Relaxed crystal structures

CuZr4S8 (R-3m), no spin, relaxed in r2SCAN:
{"group": "R-3m", "cell": {"a": 7.318, "c": 18.048}, "sites": [["Cu", "3a", 0, 0, 0], ["Zr", "3b", 0, 0, 0.5], ["Zr", "9e", 0.5, 0, 0], ["S", "6c", 0, 0, 0.2536], ["S", "18h", 0.1679, 0.8321, 0.0825]]}

CuTaRe2S4 (P-1), relaxed in r2SCAN:
{"group": "P-1", "cell": {"a": 6.502, "b": 6.549, "c": 6.582, "alpha": 98.61, "beta": 92.85, "gamma": 96.15}, "sites": [["Cu", "2i", 0.1597, 0.9426, 0.9121], ["Re", "2i", 0.2268, 0.4113, 0.5524], ["Ta", "2i", 0.5416, 0.2237, 0.4], ["Re", "2i", 0.405, 0.5326, 0.2283], ["S", "2i", 0.3638, 0.1475, 0.7206], ["S", "2i", 0.723, 0.38, 0.1133], ["S", "2i", 0.1331, 0.7068, 0.3821], ["S", "2i", 0.1944, 0.2, 0.2084]]}

CuTaTc2S4 (P-1), relaxed in r2SCAN:
{"group": "P-1", "cell": {"a": 6.498, "b": 6.528, "c": 6.579, "alpha": 98.79, "beta": 92.9, "gamma": 96.39}, "sites": [["Cu", "2i", 0.1607, 0.9418, 0.9104], ["Tc", "2i", 0.2263, 0.4098, 0.551], ["Ta", "2i", 0.5417, 0.2238, 0.3994], ["Tc", "2i", 0.4049, 0.5321, 0.2272], ["S", "2i", 0.365, 0.1463, 0.7174], ["S", "2i", 0.7214, 0.3799, 0.1158], ["S", "2i", 0.1351, 0.7037, 0.3839], ["S", "2i", 0.1963, 0.197, 0.2069]]}

CuW3S4 (P-1), no spin, relaxed in r2SCAN:
{"group": "P-1", "cell": {"a": 6.448, "b": 6.565, "c": 6.576, "alpha": 97.42, "beta": 92.29, "gamma": 96.23}, "sites": [["Cu", "2i", 0.1568, 0.9414, 0.9072], ["W", "2i", 0.2259, 0.4076, 0.5453], ["W", "2i", 0.5452, 0.2212, 0.4007], ["W", "2i", 0.4075, 0.5364, 0.2207], ["S", "2i", 0.371, 0.1398, 0.7181], ["S", "2i", 0.7315, 0.3803, 0.1211], ["S", "2i", 0.137, 0.7166, 0.3834], ["S", "2i", 0.2059, 0.1933, 0.1984]]}

Cu2ZrS3 (C2/c), relaxed in r2SCAN:
{"group": "C2/c", "cell": {"a": 12.226, "b": 6.1, "c": 7.64, "beta": 127.3}, "sites": [["Cu", "8f", 0.1184, 0.1089, 0.5661], ["Zr", "4c", 0.25, 0.25, 0], ["S", "4e", 0, 0.9299, 0.25], ["S", "8f", 0.1674, 0.4775, 0.6533]]}

CuRuTa2S4 (P-1), relaxed in r2SCAN:
{"group": "P-1", "cell": {"a": 6.648, "b": 6.622, "c": 6.73, "alpha": 99.15, "beta": 91.83, "gamma": 94.72}, "sites": [["Cu", "2i", 0.2903, 0.9709, 0.9575], ["Ta", "2i", 0.2141, 0.4161, 0.554], ["Ta", "2i", 0.5441, 0.2135, 0.3969], ["Ru", "2i", 0.4085, 0.5318, 0.2351], ["S", "2i", 0.3732, 0.155, 0.7106], ["S", "2i", 0.7117, 0.3724, 0.112], ["S", "2i", 0.1394, 0.7164, 0.3911], ["S", "2i", 0.2122, 0.2038, 0.2114]]}

CuRhTa2S4 (P-1), no spin, relaxed in r2SCAN:
{"group": "P-1", "cell": {"a": 6.6, "b": 6.59, "c": 6.834, "alpha": 99.94, "beta": 90.35, "gamma": 95.23}, "sites": [["Cu", "2i", 0.2997, 0.9768, 0.9641], ["Ta", "2i", 0.2129, 0.4149, 0.5579], ["Ta", "2i", 0.5441, 0.2092, 0.3958], ["Rh", "2i", 0.4058, 0.5319, 0.2232], ["S", "2i", 0.3718, 0.155, 0.7103], ["S", "2i", 0.7131, 0.3694, 0.1139], ["S", "2i", 0.143, 0.7132, 0.3907], ["S", "2i", 0.2115, 0.2084, 0.2156]]}
